Relaxed structures from a DFT study of these cases:
- the reaction O-H* + Ru(EtCp)2 → O-Ru(EtCp)* + EtCpH (Ru(EtCp)2 = bis(ethylcyclopentadienyl)ruthenium) at a full inhibitor layer of butanethiol (bound by BuSH + OH* → C4H9S* + H2O; 3.3 per nm²), less one molecule per cell, on amorphous HfO2 with 6.7 OH per nm²
- bis(ethylcyclopentadienyl)ruthenium adsorbed on a full inhibitor layer of butanethiol (bound by BuSH + OH* → C4H9S* + H2O; 3.3 per nm²), less one molecule per cell, on amorphous HfO2 with 6.7 OH per nm²
- the reaction [C4H9S]* + Ru(EtCp)2 → EtCp* + [C4H9S]Ru(EtCp) (Ru(EtCp)2 = bis(ethylcyclopentadienyl)ruthenium) at a full inhibitor layer of butanethiol (bound by BuSH + OH* → C4H9S* + H2O; 3.3 per nm²), less one molecule per cell, on amorphous HfO2 with 6.7 OH per nm²
- the reaction O-H* + Ru(EtCp)2 → O-Ru(EtCp)* + EtCpH (Ru(EtCp)2 = bis(ethylcyclopentadienyl)ruthenium) at a full inhibitor layer of butanethiol (bound by BuSH + OH* → C4H9S* + H2O; 3.3 per nm²) on amorphous HfO2 with 6.7 OH per nm²
- bis(ethylcyclopentadienyl)ruthenium adsorbed on a full inhibitor layer of butanethiol (bound by BuSH + OH* → C4H9S* + H2O; 3.3 per nm²) on amorphous HfO2 with 6.7 OH per nm²

They can include metastable forms and reference structures, such as a clean host or a free molecule. Learned potentials proposed many of the starting structures, and made any amorphous part.

A slab (C30H64Hf28O59RuS4), relaxed in r2SCAN+rVV10 with the first 49 atoms held:
186
Lattice="11.0452 0 0 -0.3012 10.8186 0 0 0 35" pbc="T T F"
H 3.936 6.808 6
O 4.147 7.473 6.655
H 0.503 1.544 7.021
H 2.618 3.776 7.005
O 1.034 0.885 7.479
O 1.971 3.436 7.627
H 6.892 8.544 7.691
O 1.544 9.102 7.869
O 9.528 8.735 8.066
Hf 3.057 7.979 8.209
H 4.377 10.627 8.22
O 2.018 6.307 8.3
O 4.565 9.685 8.311
O 6.901 8.257 8.61
Hf -0.088 9.996 8.559
O 10.165 4.413 8.75
Hf 2.333 1.742 8.914
O 4.261 1.958 8.916
Hf 1.026 4.792 8.981
H 6.879 6.044 8.958
O 9.872 0.572 9.287
O 6.962 5.309 9.578
O 7.571 2.533 9.751
Hf 8.725 8.243 9.782
O 1.72 0.124 9.932
Hf 5.617 9.168 10.042
O 1.548 3.061 10.13
Hf 8.717 4.309 10.109
O 3.958 7.954 10.117
Hf 5.618 2.347 10.356
O 9.403 6.454 10.389
O 10.53 9.066 10.431
O 5.564 0.263 10.567
Hf 8.797 1.012 10.78
O 7.66 9.826 10.836
O 0.983 5.385 10.872
O 5.046 4.194 10.951
O 6.887 7.56 10.973
O 9.74 2.813 11.216
Hf 6.206 5.764 11.69
O 1.466 8.172 11.661
Hf 0.733 10.249 11.7
Hf -0.152 6.857 11.828
Hf 0.517 3.438 11.92
O 7.726 4.499 11.956
O 4.279 2.079 12.061
O 6.846 1.814 12.203
Hf 3.387 7.977 12.179
O 5.192 9.052 12.168
O 9.983 0.187 12.255
O 1.02 1.496 12.366
O 4.198 6.159 12.359
O 10.265 5.041 12.594
O 2.81 10.184 12.6
Hf 5.134 0.316 12.688
Hf 7.375 8.701 12.741
Hf 4.046 3.981 12.809
O 9.399 8.125 12.801
O 2.049 4.103 13.123
O 6.826 6.855 13.407
O 6.677 10.44 13.519
Hf 7.413 3.172 13.575
O 5.803 4.362 13.614
O 0.449 9.914 13.725
O 0.373 6.851 13.926
Hf 10.79 1.07 13.994
O -0.044 3.157 14.19
O 8.856 1.774 14.288
O 3.029 8.085 14.293
O 3.796 2.752 14.524
Hf 10.259 5.145 14.574
O 4.439 0.129 14.66
Hf 10.147 8.584 14.74
Hf 2.243 10.065 14.761
O 8.262 4.731 14.851
O 7.877 8.686 14.933
O 6.473 1.867 14.978
Hf 1.912 3.353 15.039
H 4.822 7.117 14.971
Hf 7.91 0.212 15.144
O 1.554 1.228 15.111
O 3.296 5.233 15.136
Hf 7.458 6.625 15.302
O 9.595 10.509 15.348
Hf 1.915 6.804 15.492
O 9.497 6.823 15.632
O 5.36 6.804 15.719
O 0.806 4.99 15.804
O 0.928 8.609 15.832
Hf 4.703 1.747 15.941
H 6.46 3.642 16.618
O 5.516 3.549 16.788
O 3.064 3.236 16.899
Hf 4.324 5.327 16.872
O 2.815 6.614 17.302
S 3.078 10.674 17.275
S 6.896 0.607 17.414
H 0.212 9.988 17.44
H 10.709 6.43 17.503
H 1.585 1.399 17.64
H 2.696 3.05 17.768
S 6.825 6.147 17.797
H 0.587 3.933 18.024
C 1.96 0.54 18.202
H 7.643 9.423 18.223
H 10.376 1.156 18.407
H 7.339 3.857 18.358
H 8.789 4.87 18.353
C 0.5 10.401 18.404
C -0.072 6.035 18.472
H 5.903 9.385 18.479
C 6.789 10.015 18.563
C 7.745 4.823 18.666
C 0.424 4.712 18.75
C 10.651 0.295 19.03
H 2.936 8.642 19.016
H 0.812 9.554 19.026
H 9.491 10.44 18.988
H 2.358 0.878 19.159
H 4.376 2.648 19.208
Ru 1.869 6.192 19.374
S 3.959 4.986 19.526
H 2.682 2.929 19.655
C 10.814 6.731 19.695
H 5.258 7.291 19.803
H 10.414 7.729 19.799
H 7.948 0.592 19.947
C 3.715 3.211 19.877
C 3.153 8.02 19.875
C 7.008 10.523 19.983
C 0.614 4.635 20.161
C 7.611 4.961 20.173
H 6.352 0.045 20.397
H 6.55 5.077 20.413
C 4.563 7.89 20.397
H 4.979 8.908 20.414
C 10.878 0.745 20.467
H 0.645 1.472 20.534
H 7.676 2.846 20.534
H 8.121 5.873 20.504
H 8.671 9.302 20.582
H 9.23 3.64 20.705
H 0.972 3.78 20.717
H 4.31 0.776 20.82
C 0.193 5.856 20.764
H 9.988 1.216 20.889
C 8.161 3.751 20.92
H 7.123 8.545 20.859
C 7.648 9.502 20.921
C 2.299 7.824 20.959
H 1.316 8.264 21.045
H -0.2 10.716 21.107
C 4.034 2.851 21.319
H 2.747 1.129 21.518
H 5.078 3.112 21.52
C 3.813 1.366 21.6
C 4.397 7.414 21.813
H 3.426 3.463 21.996
H 6.181 6.325 22.095
H 9.257 7.245 22.141
C 3.086 7.423 22.123
C 0.006 6.032 22.243
H 8.479 0.152 22.424
C 7.933 3.848 22.424
H 10.725 8.19 22.371
C 7.67 10.005 22.358
H 10.537 5.136 22.605
C 10.23 7.254 22.637
H 6.866 3.861 22.659
H 0.972 6.038 22.749
C 5.536 6.992 22.676
H 6.654 10.142 22.736
H 8.36 4.769 22.83
H 6.162 7.864 22.903
C 4.327 0.945 22.969
H 8.381 3.007 22.958
H 8.187 9.312 23.026
H 5.393 1.166 23.066
H 2.67 7.164 23.087
H 3.885 10.693 23.136
H 10.057 7.268 23.714
H 3.807 1.482 23.767
H 4.528 5.419 23.769
C 5.128 6.309 23.973
H 6.005 6.002 24.544
H 4.535 6.974 24.605

A slab (C23H54Hf28O59RuS4), relaxed in r2SCAN+rVV10 with the first 49 atoms held:
169
Lattice="11.0452 0 0 -0.3012 10.8186 0 0 0 35" pbc="T T F"
H 3.936 6.808 6
O 4.147 7.473 6.655
H 0.503 1.544 7.021
H 2.618 3.776 7.005
O 1.034 0.885 7.479
O 1.971 3.436 7.627
H 6.892 8.544 7.691
O 1.544 9.102 7.869
O 9.528 8.735 8.066
Hf 3.057 7.979 8.209
H 4.377 10.627 8.22
O 2.018 6.307 8.3
O 4.565 9.685 8.311
O 6.901 8.257 8.61
Hf -0.088 9.996 8.559
O 10.165 4.413 8.75
Hf 2.333 1.742 8.914
O 4.261 1.958 8.916
Hf 1.026 4.792 8.981
H 6.879 6.044 8.958
O 9.872 0.572 9.287
O 6.962 5.309 9.578
O 7.571 2.533 9.751
Hf 8.725 8.243 9.782
O 1.72 0.124 9.932
Hf 5.617 9.168 10.042
O 1.548 3.061 10.13
Hf 8.717 4.309 10.109
O 3.958 7.954 10.117
Hf 5.618 2.347 10.356
O 9.403 6.454 10.389
O 10.53 9.066 10.431
O 5.564 0.263 10.567
Hf 8.797 1.012 10.78
O 7.66 9.826 10.836
O 0.983 5.385 10.872
O 5.046 4.194 10.951
O 6.887 7.56 10.973
O 9.74 2.813 11.216
Hf 6.206 5.764 11.69
O 1.466 8.172 11.661
Hf 0.733 10.249 11.7
Hf -0.152 6.857 11.828
Hf 0.517 3.438 11.92
O 7.726 4.499 11.956
O 4.279 2.079 12.061
O 6.846 1.814 12.203
Hf 3.387 7.977 12.179
O 5.192 9.052 12.168
O 9.973 0.184 12.259
O 1.01 1.492 12.359
O 4.201 6.161 12.362
O 10.27 5.042 12.599
O 2.808 10.185 12.6
Hf 5.131 0.316 12.688
Hf 7.383 8.703 12.737
Hf 4.048 3.979 12.816
O 9.406 8.126 12.804
O 2.05 4.09 13.122
O 6.843 6.854 13.393
O 6.677 10.439 13.52
Hf 7.414 3.171 13.575
O 5.806 4.369 13.623
O 0.444 9.909 13.726
O 0.385 6.849 13.93
Hf 10.781 1.069 13.991
O -0.041 3.156 14.197
O 8.853 1.779 14.3
O 3.018 8.084 14.295
O 3.804 2.753 14.53
Hf 10.273 5.142 14.58
O 4.437 0.122 14.664
Hf 10.145 8.594 14.749
O 8.277 4.727 14.847
Hf 2.236 10.071 14.766
H 4.83 7.155 14.927
O 7.881 8.686 14.928
O 6.476 1.869 14.975
Hf 1.919 3.346 15.045
Hf 7.889 0.215 15.148
O 1.556 1.223 15.086
O 3.291 5.241 15.11
Hf 7.476 6.624 15.283
O 9.586 10.516 15.351
Hf 1.906 6.814 15.495
O 9.506 6.823 15.628
O 5.373 6.833 15.668
O 0.816 4.988 15.823
O 0.924 8.616 15.849
Hf 4.699 1.727 15.958
H 6.485 3.601 16.595
O 5.542 3.53 16.781
Hf 4.394 5.322 16.789
O 3.074 3.191 16.895
O 2.912 6.655 17.279
S 3.023 10.692 17.282
S 6.772 0.479 17.413
H 1.265 1.101 17.412
H 10.387 6.312 17.638
H 5.442 9.144 17.737
H 2.668 3.093 17.764
S 6.823 6.147 17.756
H 0.51 9.507 17.975
C 1.852 0.537 18.142
H 8.59 4.554 18.159
H 7.144 9.137 18.222
C 6.212 9.701 18.276
H 0.102 3.809 18.38
H 10.142 0.395 18.556
H 6.997 3.909 18.573
C 10.845 6.032 18.574
C 7.645 4.784 18.656
C 0.712 10.247 18.753
H 2.217 1.216 18.918
C 0.208 4.707 18.976
Ru 1.907 5.916 18.998
C 10.445 10.757 19.349
S 4.042 5.074 19.404
H 4.819 2.814 19.485
H 1.307 9.742 19.524
C 0.119 6.907 19.642
H -0.012 7.976 19.631
C 5.799 9.934 19.717
H 9.863 9.9 19.708
H 4.916 10.584 19.73
H 3.104 2.908 19.925
H 4.627 8.15 19.948
H 0.335 1.863 20.143
C 4.082 3.372 20.074
C 7.867 5.1 20.126
H 8.617 5.89 20.23
H 6.599 10.473 20.24
C 0.708 4.777 20.322
H 6.318 7.932 20.321
H 9.194 3.43 20.39
C 5.482 8.63 20.438
C 10.934 0.929 20.492
H 6.934 5.482 20.555
C 0.696 6.145 20.729
H 7.528 3.09 20.812
C 8.313 3.854 20.883
H 1.074 3.951 20.916
H 9.982 1.183 20.961
H 0.547 0.517 21.264
H 2.375 8.262 21.262
H 5.342 1.399 21.494
C 4.444 3.347 21.55
H 5.385 3.887 21.7
H 0.757 8.791 21.742
H 3.64 1.38 21.904
C 5.188 8.847 21.916
C 1.586 8.131 22.006
C 4.578 1.923 22.077
H 3.682 3.892 22.119
C 1.136 6.676 22.055
H 4.372 9.562 22.053
C 8.633 4.14 22.343
H 9.45 4.861 22.422
H 1.945 6.045 22.433
H 4.9 7.915 22.407
H 6.064 9.245 22.434
H 0.307 6.575 22.768
H 8.932 3.235 22.876
H 7.767 4.563 22.86
H 1.973 8.453 22.973
C 4.94 1.877 23.554
H 5.89 2.385 23.736
H 5.039 0.849 23.908
H 4.179 2.37 24.163

A slab (C16H46Hf28O59S4), relaxed in r2SCAN+rVV10 with the first 49 atoms held:
153
Lattice="11.0452 0 0 -0.3012 10.8186 0 0 0 30" pbc="T T F"
H 3.936 6.808 6
O 4.147 7.473 6.655
H 0.503 1.544 7.021
H 2.618 3.776 7.005
O 1.034 0.885 7.479
O 1.971 3.436 7.627
H 6.892 8.544 7.691
O 1.544 9.102 7.87
O 9.528 8.735 8.066
Hf 3.057 7.979 8.209
H 4.377 10.627 8.22
O 2.018 6.307 8.3
O 4.565 9.685 8.312
O 6.901 8.257 8.61
Hf -0.088 9.996 8.559
O 10.165 4.413 8.75
Hf 2.333 1.742 8.914
O 4.261 1.958 8.916
Hf 1.026 4.792 8.981
H 6.879 6.044 8.958
O 9.872 0.572 9.287
O 6.962 5.309 9.578
O 7.571 2.533 9.751
Hf 8.725 8.243 9.782
O 1.72 0.124 9.932
Hf 5.617 9.168 10.042
O 1.548 3.061 10.13
Hf 8.717 4.309 10.109
O 3.958 7.954 10.117
Hf 5.618 2.347 10.356
O 9.403 6.454 10.389
O 10.53 9.066 10.431
O 5.564 0.263 10.567
Hf 8.797 1.012 10.78
O 7.66 9.826 10.836
O 0.983 5.385 10.872
O 5.046 4.194 10.951
O 6.887 7.56 10.973
O 9.74 2.813 11.216
Hf 6.206 5.764 11.69
O 1.466 8.172 11.661
Hf 0.733 10.249 11.7
Hf -0.152 6.857 11.828
Hf 0.517 3.438 11.92
O 7.726 4.499 11.956
O 4.279 2.079 12.061
O 6.846 1.814 12.203
Hf 3.387 7.977 12.179
O 5.192 9.052 12.168
O 9.966 0.189 12.263
O 1.005 1.499 12.36
O 4.177 6.15 12.357
O 10.28 5.031 12.605
O 2.803 10.184 12.589
Hf 5.131 0.315 12.68
Hf 7.377 8.717 12.736
Hf 4.022 3.962 12.801
O 9.396 8.115 12.798
O 2.038 4.135 13.187
O 6.816 6.873 13.396
O 6.659 10.45 13.544
Hf 7.378 3.185 13.596
O 5.772 4.392 13.614
O 0.425 9.894 13.711
O 0.401 6.843 13.906
Hf 10.777 1.072 13.996
O 8.837 1.798 14.29
O -0.028 3.141 14.26
O 3.038 8.063 14.268
O 3.784 2.77 14.534
O 4.421 0.154 14.642
Hf 10.281 5.126 14.587
Hf 10.134 8.611 14.742
Hf 2.225 10.081 14.74
O 8.279 4.744 14.804
O 7.897 8.705 14.914
O 6.455 1.929 15.041
O 1.573 1.162 15.061
Hf 1.927 3.319 15.145
Hf 7.877 0.259 15.159
H 4.891 7.543 15.192
Hf 7.506 6.662 15.262
O 9.572 10.535 15.349
O 3.294 5.21 15.434
Hf 1.888 6.819 15.417
O 9.52 6.83 15.596
O 5.481 7.104 15.832
O 0.911 8.591 15.83
O 0.815 5.022 15.855
Hf 4.622 1.705 15.991
H 6.292 3.58 16.734
O 5.331 3.604 16.8
Hf 4.542 5.549 16.919
O 2.853 2.68 16.951
H 8.132 3.877 17.05
O 3.017 7.067 17.178
S 3.093 10.396 17.206
S 6.755 0.511 17.429
H 3.118 7.962 17.546
H 1.402 0.791 17.734
H 2.953 3.281 17.716
S 7.076 5.941 17.722
H 5.597 9.105 17.697
H 10.314 2.903 17.775
H 0.895 9.858 17.9
C 8.003 4.387 18.012
H 9.933 5.338 18.011
C 1.549 10.7 18.137
H 7.254 9.241 18.302
C 6.273 9.721 18.292
C 9.364 4.634 18.629
H 7.393 3.755 18.66
C 10.146 3.332 18.774
H 0.994 4.353 18.967
H 5.051 2.99 19.099
S 3.68 4.987 19.197
H 9.541 2.598 19.319
H 1.054 2.673 19.482
C 0.429 3.568 19.47
H 9.24 5.109 19.609
C 1.776 10.811 19.634
H 4.608 8.062 19.69
C 5.736 9.892 19.702
H 4.85 10.536 19.674
H 0.07 0.716 19.942
H 2.643 0.907 19.852
C 4.638 3.594 19.91
H 2.394 9.975 19.981
H 6.378 4.781 20.344
H 6.237 7.877 20.288
C 5.369 8.545 20.315
H -0.018 9.833 20.292
H 6.48 10.406 20.322
H 6.978 2.324 20.401
C 0.456 10.815 20.401
H 3.919 2.972 20.451
H 0.279 3.887 20.505
C 5.752 4.035 20.847
C 6.607 2.849 21.29
H 8.429 3.969 21.645
H 5.323 4.54 21.72
C 4.85 8.667 21.74
H 5.978 2.125 21.821
H 3.981 9.329 21.784
C 0.942 0.328 21.874
H 1.365 1.329 21.996
H 4.549 7.695 22.133
C 7.78 3.262 22.169
H -0.006 0.299 22.416
H 5.613 9.08 22.404
H 1.321 10.439 22.354
H 8.389 2.402 22.455
H 7.435 3.748 23.084

A slab (C16H46Hf28O59S4), relaxed in r2SCAN+rVV10 with the first 49 atoms held:
153
Lattice="11.0452 0 0 -0.3012 10.8186 0 0 0 30" pbc="T T F"
H 3.936 6.808 6
O 4.147 7.473 6.655
H 0.503 1.544 7.021
H 2.618 3.776 7.005
O 1.034 0.885 7.479
O 1.971 3.436 7.627
H 6.892 8.544 7.691
O 1.544 9.102 7.87
O 9.528 8.735 8.066
Hf 3.057 7.979 8.209
H 4.377 10.627 8.22
O 2.018 6.307 8.3
O 4.565 9.685 8.312
O 6.901 8.257 8.61
Hf -0.088 9.996 8.559
O 10.165 4.413 8.75
Hf 2.333 1.742 8.914
O 4.261 1.958 8.916
Hf 1.026 4.792 8.981
H 6.879 6.044 8.958
O 9.872 0.572 9.287
O 6.962 5.309 9.578
O 7.571 2.533 9.751
Hf 8.725 8.243 9.782
O 1.72 0.124 9.932
Hf 5.617 9.168 10.042
O 1.548 3.061 10.13
Hf 8.717 4.309 10.109
O 3.958 7.954 10.117
Hf 5.618 2.347 10.356
O 9.403 6.454 10.389
O 10.53 9.066 10.431
O 5.564 0.263 10.567
Hf 8.797 1.012 10.78
O 7.66 9.826 10.836
O 0.983 5.385 10.872
O 5.046 4.194 10.951
O 6.887 7.56 10.973
O 9.74 2.813 11.216
Hf 6.206 5.764 11.69
O 1.466 8.172 11.661
Hf 0.733 10.249 11.7
Hf -0.152 6.857 11.828
Hf 0.517 3.438 11.92
O 7.726 4.499 11.956
O 4.279 2.079 12.061
O 6.846 1.814 12.203
Hf 3.387 7.977 12.179
O 5.192 9.052 12.168
O 9.967 0.189 12.261
O 1.006 1.498 12.36
O 4.179 6.151 12.357
O 10.279 5.034 12.607
O 2.801 10.184 12.588
Hf 5.134 0.317 12.679
Hf 7.376 8.715 12.738
Hf 4.023 3.964 12.799
O 9.393 8.116 12.8
O 2.039 4.137 13.181
O 6.818 6.871 13.402
O 6.661 10.448 13.546
Hf 7.379 3.184 13.597
O 5.775 4.391 13.611
O 0.423 9.891 13.71
O 0.393 6.852 13.909
Hf 10.776 1.069 13.994
O -0.03 3.14 14.245
O 8.835 1.789 14.288
O 3.036 8.065 14.266
O 3.786 2.776 14.527
O 4.42 0.161 14.635
Hf 10.277 5.126 14.589
Hf 10.134 8.608 14.742
Hf 2.226 10.086 14.74
O 8.277 4.739 14.819
O 7.893 8.703 14.921
O 6.455 1.924 15.037
O 1.573 1.157 15.058
Hf 1.924 3.312 15.131
Hf 7.882 0.251 15.162
H 4.891 7.555 15.212
Hf 7.5 6.66 15.271
O 3.301 5.22 15.424
Hf 1.884 6.829 15.416
O 9.574 10.531 15.351
O 9.515 6.829 15.602
O 0.824 5.025 15.838
O 5.478 7.106 15.848
O 0.912 8.6 15.836
Hf 4.626 1.712 15.986
O 5.32 3.615 16.815
H 6.284 3.582 16.811
O 2.859 2.668 16.928
Hf 4.514 5.55 16.923
H 9.531 2.377 17.134
H 8.087 3.89 17.133
O 3.016 7.085 17.171
S 3.164 10.376 17.197
H 0.144 2.968 17.349
S 6.773 0.618 17.427
H 3.131 7.983 17.528
H 2.928 3.298 17.681
S 7.052 5.965 17.747
C 10.352 2.472 17.849
H 0.894 10.116 17.878
H 1.75 0.978 17.997
H 10.668 1.461 18.104
C 7.953 4.408 18.087
H 9.958 5.205 18.102
H 5.914 9.19 18.105
C 1.705 10.763 18.222
H 8.373 9.221 18.309
C 6.402 10.033 18.598
H 7.311 3.796 18.725
C 9.302 4.616 18.754
H 4.793 2.887 19.094
C 9.95 3.269 19.084
S 3.445 4.905 19.117
C 7.776 9.652 19.124
H 5.747 10.359 19.41
H 8.308 10.551 19.456
H 9.255 2.679 19.693
H 10.835 3.447 19.702
H 9.162 5.198 19.669
C 1.966 10.57 19.705
C 4.382 3.524 19.882
H 9.59 7.702 19.904
H 2.161 9.511 19.915
H 3.172 0.299 19.997
H 7.067 7.802 19.956
H -0.134 10.588 20.154
H 6.119 4.725 20.279
C 7.678 8.652 20.273
H 0.96 1.313 20.388
H 6.755 2.292 20.429
H 3.653 2.93 20.442
C 1.083 0.235 20.537
C 9.041 8.155 20.734
C 5.495 3.994 20.806
H 9.651 8.973 21.127
H 7.149 9.124 21.11
C 6.358 2.835 21.297
H 8.947 7.405 21.522
H 8.154 3.997 21.65
H 5.064 4.531 21.658
H 5.731 2.119 21.841
C 0.936 10.745 22.019
C 7.506 3.297 22.184
H 1.027 9.669 22.186
H 2.134 0.4 22.426
H 8.123 2.458 22.513
H 0.381 0.283 22.595
H 7.132 3.808 23.074

A slab (C30H64Hf28O59RuS4), relaxed in r2SCAN+rVV10 with the first 49 atoms held:
186
Lattice="11.0452 0 0 -0.3012 10.8186 0 0 0 35" pbc="T T F"
H 3.936 6.808 6
O 4.147 7.473 6.655
H 0.503 1.544 7.021
H 2.618 3.776 7.005
O 1.034 0.885 7.479
O 1.971 3.436 7.627
H 6.892 8.544 7.691
O 1.544 9.102 7.869
O 9.528 8.735 8.066
Hf 3.057 7.979 8.209
H 4.377 10.627 8.22
O 2.018 6.307 8.3
O 4.565 9.685 8.311
O 6.901 8.257 8.61
Hf -0.088 9.996 8.559
O 10.165 4.413 8.75
Hf 2.333 1.742 8.914
O 4.261 1.958 8.916
Hf 1.026 4.792 8.981
H 6.879 6.044 8.958
O 9.872 0.572 9.287
O 6.962 5.309 9.578
O 7.571 2.533 9.751
Hf 8.725 8.243 9.782
O 1.72 0.124 9.932
Hf 5.617 9.168 10.042
O 1.548 3.061 10.13
Hf 8.717 4.309 10.109
O 3.958 7.954 10.117
Hf 5.618 2.347 10.356
O 9.403 6.454 10.389
O 10.53 9.066 10.431
O 5.564 0.263 10.567
Hf 8.797 1.012 10.78
O 7.66 9.826 10.836
O 0.983 5.385 10.872
O 5.046 4.194 10.951
O 6.887 7.56 10.973
O 9.74 2.813 11.216
Hf 6.206 5.764 11.69
O 1.466 8.172 11.661
Hf 0.733 10.249 11.7
Hf -0.152 6.857 11.828
Hf 0.517 3.438 11.92
O 7.726 4.499 11.956
O 4.279 2.079 12.061
O 6.846 1.814 12.203
Hf 3.387 7.977 12.179
O 5.192 9.052 12.168
O 9.966 0.185 12.26
O 1.008 1.497 12.358
O 4.176 6.15 12.36
O 10.284 5.034 12.599
O 2.8 10.18 12.592
Hf 5.124 0.313 12.684
Hf 7.375 8.716 12.736
Hf 4.033 3.962 12.8
O 9.393 8.111 12.799
O 2.054 4.141 13.172
O 6.808 6.876 13.392
O 6.65 10.448 13.543
Hf 7.373 3.181 13.606
O 5.779 4.404 13.616
O 0.423 9.884 13.708
O 0.402 6.849 13.911
Hf 10.772 1.071 13.987
O -0.017 3.144 14.237
O 8.838 1.801 14.287
O 3.037 8.061 14.276
O 4.396 0.183 14.639
O 3.818 2.819 14.577
Hf 10.279 5.129 14.579
Hf 10.131 8.607 14.744
Hf 2.216 10.09 14.748
O 8.287 4.747 14.777
O 7.895 8.701 14.915
O 1.546 1.147 15.059
O 6.454 1.94 15.064
Hf 1.927 3.339 15.128
Hf 7.888 0.246 15.151
H 4.877 7.495 15.178
Hf 7.506 6.637 15.252
O 9.577 10.532 15.348
Hf 1.881 6.833 15.425
O 3.283 5.219 15.496
O 9.517 6.827 15.593
O 0.808 5.021 15.845
O 5.467 7.061 15.823
O 0.909 8.604 15.846
Hf 4.646 1.719 16.02
O 2.72 2.604 16.93
H 7.611 3.632 16.893
Hf 4.52 5.6 16.991
O 5.078 3.594 17.067
H 2.141 1.888 17.213
O 2.978 7.043 17.209
S 3.195 10.387 17.205
H 9.753 2.271 17.291
S 6.771 0.431 17.382
H 9.826 4.677 17.674
S 7.101 5.84 17.675
H 3.016 7.846 17.748
H 6.276 8.858 17.713
C 7.743 4.137 17.848
H 0.914 10.659 17.928
H 5.146 3.257 18
H 0.337 6.192 17.986
C 9.65 2.629 18.326
C 9.174 4.073 18.313
C 6.453 9.709 18.373
C 1.886 10.812 18.406
H 8.558 9.251 18.508
H 0.704 3.07 18.632
H 7.1 3.636 18.574
H 2.324 1.043 18.67
H 8.88 1.992 18.773
H 2.56 4.097 18.842
H 0.421 7.739 18.825
C 0.072 6.709 18.91
H 10.027 6.726 18.977
H 5.579 9.791 19.025
H 0.228 1.424 19.067
C 10.955 2.461 19.072
C 7.743 9.562 19.175
H 9.253 4.5 19.32
H 5.229 4.784 19.385
C 4.339 5.404 19.374
C 2.966 4.886 19.476
H 1.828 8.969 19.491
H 8.034 10.543 19.568
C 2.002 10.025 19.694
S 4.679 2.223 19.852
H 7.415 7.577 19.941
C 2.189 5.938 20.027
C 4.346 6.683 19.976
H 10.854 2.765 20.117
C 0.698 5.998 20.115
H 3.032 10.113 20.063
H 6.39 0.587 20.224
H 0.293 4.986 20.193
H 5.235 7.265 20.174
C 7.614 8.579 20.335
C 3.051 6.99 20.381
H 0.012 10.474 20.396
H 7.511 2.792 20.465
H 9.746 8.323 20.625
C 5.95 1.368 20.844
C 1.042 10.528 20.768
H 1.556 0.769 20.948
H 2.756 7.878 20.915
H 6.744 8.861 20.942
H 0.406 6.525 21.032
C 8.856 8.549 21.215
C 7.033 2.32 21.33
Ru 3.381 3.483 21.281
H 8.657 0.926 21.578
H 5.453 0.885 21.691
H 9.02 9.515 21.699
H 6.56 3.132 21.889
H 0.829 8.711 21.944
H 9.547 3.255 22.014
H 5.941 5.472 21.975
H 8.773 7.792 21.998
C 1.144 9.75 22.073
C 8.099 1.648 22.186
H 0.886 2.663 22.422
H 2.173 9.736 22.445
C 1.861 3.042 22.69
H 1.552 5.259 22.727
C 9.061 2.661 22.794
H 0.515 10.19 22.849
H 3.077 1.163 22.935
C 2.207 4.413 22.871
H 3.868 6.57 22.907
H 7.62 1.069 22.984
C 3.029 2.241 22.955
C 5.835 5.701 23.037
C 4.105 3.135 23.235
C 3.604 4.493 23.156
H 6.317 6.662 23.229
H 9.841 2.178 23.386
H 8.531 3.358 23.448
C 4.364 5.749 23.432
H 5.116 2.846 23.482
H 6.378 4.941 23.603
H 4.281 5.971 24.504
